Relaxed crystal structures

Ag2HgGeO4 (Fmm2), relaxed in r2SCAN:
{"group": "Fmm2", "cell": {"a": 6.694, "b": 6.875, "c": 10.642}, "sites": [["Ag", "8b", 0.25, 0.25, 0], ["Hg", "4a", 0, 0, 0.2241], ["Ge", "4a", 0, 0, 0.7608], ["O", "8c", 0, 0.2016, 0.6561], ["O", "8d", 0.2163, 0, 0.8546]]}

Ag2HgSiS4 (I-42m), relaxed in r2SCAN:
{"group": "I-42m", "cell": {"a": 5.574, "c": 11.551}, "sites": [["Ag", "4d", 0, 0.5, 0.25], ["Hg", "2a", 0, 0, 0], ["Si", "2b", 0, 0, 0.5], ["S", "8i", 0.215, 0.215, 0.3872]]}
